Relaxed structures: Cu2CdSnS4

The amount of P in Cu2CdSnS4 was varied, by putting it in place of one S atom (site 2 of 3) in cells of 32 and 16 atoms. In each cell the atoms and the lattice relaxed.

Cu2CdSnS4 (Pmn21), relaxed in r2SCAN+rVV10 (our DFT code):
{"group": "Pmn2_1", "cell": {"a": 7.815, "b": 6.684, "c": 6.406}, "sites": [["Cd", "2a", 0, 0.6667, 0.4999], ["Cu", "4b", 0.2497, 0.1682, 0.4983], ["S", "2a", 0, 0.3047, 0.3771], ["S", "2a", 0, 0.6773, 0.896], ["S", "4b", 0.2434, 0.1471, 0.8548], ["Sn", "2a", 0, 0.3263, 0.9975]]}

Cu2CdSnS4 (Pmn21), relaxed in LDA (CP2K):
{"group": "Pmn2_1", "cell": {"a": 7.714, "b": 6.613, "c": 6.341}, "sites": [["Cd", "2a", 0, 0.6637, 0.5002], ["Cu", "4b", 0.2497, 0.8332, 0.9984], ["S", "2a", 0, 0.3006, 0.3784], ["S", "2a", 0, 0.6807, 0.8971], ["S", "4b", 0.2439, 0.1456, 0.8534], ["Sn", "2a", 0, 0.3274, 0.9974]]}

P substituting for S (site 2 of 3) in Cu2CdSnS4 (Pmn21), 6.25% P, relaxed in r2SCAN (our DFT code):
32
Lattice="0 6.7388 -6.4543 0 -6.7296 -6.4446 -7.8171 0.0046 -6.4494" pbc="T T T"
Cu -5.868 1.154 -16.09
S -5.819 -0.964 -15.184
Cu -5.883 -1.137 -12.886
Cu -1.964 -1.089 -12.873
Cd -3.874 2.248 -12.893
S -3.91 -2.048 -12.101
S -5.902 0.994 -11.995
S -5.934 -5.717 -11.929
S -1.883 1.017 -11.934
Sn -3.885 -2.189 -9.656
Cu -5.875 1.128 -9.67
Sn -3.932 4.545 -9.661
Cd 0 -2.317 -9.641
Cu -1.949 1.15 -9.64
S -3.901 -4.55 -8.997
S -3.916 2.184 -9.002
S 0 2.082 -8.851
S -5.787 -0.985 -8.733
S -1.998 -0.969 -8.734
S -2.03 5.749 -8.738
Sn 0 -4.545 -6.545
Cu -5.853 -1.093 -6.424
Cu -1.934 -1.142 -6.437
Cd -3.943 2.244 -6.443
Sn 0 2.23 -6.408
S 0 4.591 -5.79
S 0 -2.203 -5.741
S -3.907 -2.052 -5.651
S -1.915 0.99 -5.546
Cd 0 -2.228 -3.211
Cu -1.942 1.124 -3.221
P 0 2.004 -2.546

P substituting for S (site 2 of 3) in Cu2CdSnS4 (Pmn21), 6.25% P, relaxed in PBEsol (our DFT code):
32
Lattice="0 6.6881 -6.399 0 -6.6806 -6.3912 -7.744 0.0037 -6.3951" pbc="T T T"
Cu -5.817 1.134 -15.953
S -5.784 -0.949 -15.044
Cu -5.826 -1.125 -12.777
Cu -1.945 -1.073 -12.766
Cd -3.839 2.241 -12.784
S -3.873 -2.024 -12.024
S -5.829 0.97 -11.881
S -5.866 -5.685 -11.819
S -1.878 0.999 -11.823
Cd 0 -2.304 -9.568
Sn -3.85 -2.186 -9.571
Cu -5.8 1.108 -9.595
Cu -1.927 1.13 -9.558
Sn -3.894 4.499 -9.575
S -3.871 -4.553 -8.915
S -3.873 2.131 -8.919
S 0 2.059 -8.796
S -1.994 5.722 -8.653
S -5.75 -0.962 -8.649
S -1.96 -0.953 -8.649
Sn 0 -4.502 -6.498
Cu -5.799 -1.077 -6.371
Cu -1.918 -1.129 -6.382
Cd -3.905 2.237 -6.389
Sn 0 2.222 -6.347
S 0 -2.158 -5.69
S 0 4.594 -5.737
S -3.871 -2.028 -5.629
S -1.915 0.967 -5.486
Cd 0 -2.221 -3.182
Cu -1.944 1.104 -3.2
P 0 1.978 -2.554

P substituting for S (site 2 of 3) in Cu2CdSnS4 (Pmn21), 6.25% P, relaxed in r2SCAN+rVV10 (our DFT code):
32
Lattice="0 6.7038 -6.4297 0 -6.6949 -6.4204 -7.7779 0.0044 -6.4251" pbc="T T T"
Cu -5.84 1.153 -16.029
S -5.795 -0.955 -15.123
Cu -5.854 -1.136 -12.84
Cu -1.956 -1.084 -12.826
Cd -3.853 2.236 -12.847
S -3.891 -2.037 -12.058
S -5.903 -5.691 -11.879
S -5.869 0.983 -11.947
S -1.875 1.009 -11.883
Cd 0 -2.302 -9.609
Sn -3.864 -2.179 -9.62
Cu -5.84 1.12 -9.64
Cu -1.938 1.148 -9.604
Sn -3.914 4.52 -9.624
S -3.881 -4.533 -8.962
S -3.897 2.167 -8.967
S 0 2.072 -8.817
S -5.759 -0.977 -8.695
S -1.983 -0.959 -8.698
S -2.019 5.723 -8.7
Sn 0 -4.522 -6.523
Cu -5.822 -1.088 -6.401
Cu -1.923 -1.14 -6.415
Cd -3.925 2.231 -6.421
Sn 0 2.219 -6.38
S 0 4.575 -5.766
S 0 -2.189 -5.717
S -3.887 -2.041 -5.633
S -1.909 0.979 -5.522
Cd 0 -2.215 -3.198
Cu -1.938 1.115 -3.215
P 0 1.992 -2.542

P substituting for S (site 2 of 3) in Cu2CdSnS4 (Pmn21), 6.25% P, relaxed in HSE06 (our DFT code):
32
Lattice="0 6.7718 -6.4852 0 -6.7598 -6.4726 -7.8666 0.006 -6.4789" pbc="T T T"
Cu -5.894 1.177 -16.163
S -5.849 -0.992 -15.282
Cu -5.925 -1.152 -12.945
Cu -1.977 -1.105 -12.928
Cd -3.899 2.273 -12.938
S -3.937 -2.071 -12.121
S -5.952 1.03 -12.08
S -5.975 -5.719 -12.006
S -1.891 1.047 -12.013
Cd 0 -2.333 -9.682
Sn -3.911 -2.186 -9.7
Cu -5.904 1.143 -9.726
Cu -1.972 1.171 -9.684
Sn -3.955 4.58 -9.706
S -3.911 -4.52 -9.018
S -3.956 2.246 -9.024
S 0 2.106 -8.866
S -5.822 -1.016 -8.798
S -2.018 -0.998 -8.803
S -2.044 5.75 -8.804
Sn 0 -4.571 -6.554
Cu -1.941 -1.158 -6.466
Cd -3.967 2.267 -6.459
Cu -5.889 -1.111 -6.449
Sn 0 2.24 -6.444
S 0 -2.253 -5.758
S 0 4.568 -5.8
S -3.93 -2.077 -5.643
S -1.915 1.024 -5.601
Cd 0 -2.254 -3.228
Cu -1.963 1.137 -3.247
P 0 2.016 -2.526

P substituting for S (site 2 of 3) in Cu2CdSnS4 (Pmn21), 6.25% P, relaxed in LDA (CP2K):
32
Lattice="0 6.6329 -6.3626 0 -6.6262 -6.3555 -7.6744 0.0034 -6.359" pbc="T T T"
Cu -5.759 1.124 -15.869
S -5.723 -0.941 -14.959
Cu -5.776 -1.115 -12.711
Cu -1.925 -1.067 -12.698
Cd -3.807 2.232 -12.713
S -3.839 -1.991 -11.941
S -5.819 -5.644 -11.752
S -5.789 0.96 -11.813
S -1.855 0.986 -11.755
Cu -5.746 1.095 -9.55
Cd 0 -2.299 -9.515
Sn -3.817 -2.165 -9.517
Cu -1.916 1.12 -9.51
Sn -3.857 4.465 -9.521
S -3.832 -4.508 -8.873
S -3.843 2.121 -8.876
S 0 2.023 -8.74
S -5.691 -0.953 -8.597
S -1.952 -0.944 -8.6
S -1.983 5.676 -8.6
Sn 0 -4.465 -6.45
Cu -1.899 -1.119 -6.352
Cd -3.867 2.228 -6.354
Cu -5.75 -1.071 -6.339
Sn 0 2.203 -6.32
S 0 -2.142 -5.667
S 0 4.547 -5.709
S -3.835 -1.994 -5.582
S -1.886 0.957 -5.454
Cd 0 -2.212 -3.168
Cu -1.929 1.091 -3.191
P 0 1.949 -2.51

P substituting for S (site 2 of 3) in Cu2CdSnS4 (Pmn21), 12.5% P, relaxed in r2SCAN (our DFT code):
16
Lattice="0 -0.0044 6.4716 0 -6.7354 0.0047 7.7869 0 0" pbc="T T T"
Cd 3.893 -4.5 0.025
Cu 1.936 -1.109 0.018
Cu 5.851 -1.109 0.018
S 0 -2.174 0.697
S 3.893 -2.055 0.806
S 1.889 -5.738 0.953
S 5.897 -5.738 0.953
Cu 1.939 -5.603 3.268
Cu 5.848 -5.603 3.268
Cd 0 -2.314 3.257
Sn 3.893 -2.193 3.255
P 0 -4.719 3.949
S 3.893 -4.564 3.928
S 2.001 -0.98 4.186
S 5.786 -0.98 4.186
Sn 0 -4.528 6.403

P substituting for S (site 2 of 3) in Cu2CdSnS4 (Pmn21), 12.5% P, relaxed in PBEsol (our DFT code):
16
Lattice="0 -0.0036 6.4185 0 -6.6918 0.0038 7.7049 0 0" pbc="T T T"
Cd 3.852 -4.457 0.027
Cu 1.916 -1.096 0.018
Cu 5.789 -1.096 0.018
S 0 -2.129 0.697
S 3.852 -2.032 0.775
S 1.884 -5.713 0.955
S 5.821 -5.713 0.955
Cu 1.935 -5.582 3.232
Cu 5.77 -5.582 3.232
Cd 0 -2.301 3.229
Sn 3.852 -2.188 3.233
P 0 -4.695 3.89
S 3.852 -4.567 3.906
S 1.961 -0.958 4.165
S 5.744 -0.958 4.165
Sn 0 -4.487 6.346

P substituting for S (site 2 of 3) in Cu2CdSnS4 (Pmn21), 12.5% P, relaxed in r2SCAN+rVV10 (our DFT code):
16
Lattice="0 -0.0041 6.4484 0 -6.7028 0.0044 7.7465 0 0" pbc="T T T"
Cd 3.873 -4.478 0.022
Cu 1.927 -1.105 0.015
Cu 5.82 -1.105 0.015
S 0 -2.158 0.698
S 3.873 -2.045 0.801
S 1.882 -5.714 0.954
S 5.864 -5.714 0.954
Cd 0 -2.299 3.244
Sn 3.873 -2.183 3.243
Cu 1.933 -5.577 3.252
Cu 5.813 -5.577 3.252
P 0 -4.697 3.933
S 3.873 -4.548 3.916
S 1.988 -0.971 4.176
S 5.759 -0.971 4.176
Sn 0 -4.505 6.379

P substituting for S (site 2 of 3) in Cu2CdSnS4 (Pmn21), 12.5% P, relaxed in HSE06 (our DFT code):
16
Lattice="0 -0.0053 6.5051 0 -6.7652 0.0056 7.8206 0 0" pbc="T T T"
Cd 3.91 -4.512 0.043
Cu 1.942 -1.127 0.016
Cu 5.878 -1.127 0.016
S 0 -2.225 0.713
S 3.91 -2.085 0.846
S 1.89 -5.742 0.936
S 5.931 -5.742 0.936
Cu 1.959 -5.616 3.278
Cu 5.861 -5.616 3.278
Cd 0 -2.335 3.269
Sn 3.91 -2.189 3.269
P 0 -4.736 4
S 3.91 -4.533 3.97
S 2.014 -1.009 4.181
S 5.807 -1.009 4.181
Sn 0 -4.551 6.449

P substituting for S (site 2 of 3) in Cu2CdSnS4 (Pmn21), 12.5% P, relaxed in LDA (CP2K):
16
Lattice="0 -0.0026 6.3811 0 -6.6357 0.0028 7.6435 0 0" pbc="T T T"
Cd 3.822 -4.409 0.024
Cu 1.899 -1.086 0.015
Cu 5.744 -1.086 0.015
S 0 -2.115 0.684
S 3.822 -1.996 0.785
S 1.86 -5.666 0.949
S 5.783 -5.666 0.949
Cu 1.924 -5.539 3.205
Cu 5.719 -5.539 3.205
Cd 0 -2.294 3.206
Sn 3.822 -2.164 3.215
P 0 -4.67 3.888
S 3.822 -4.52 3.875
S 1.952 -0.951 4.142
S 5.691 -0.951 4.142
Sn 0 -4.448 6.311
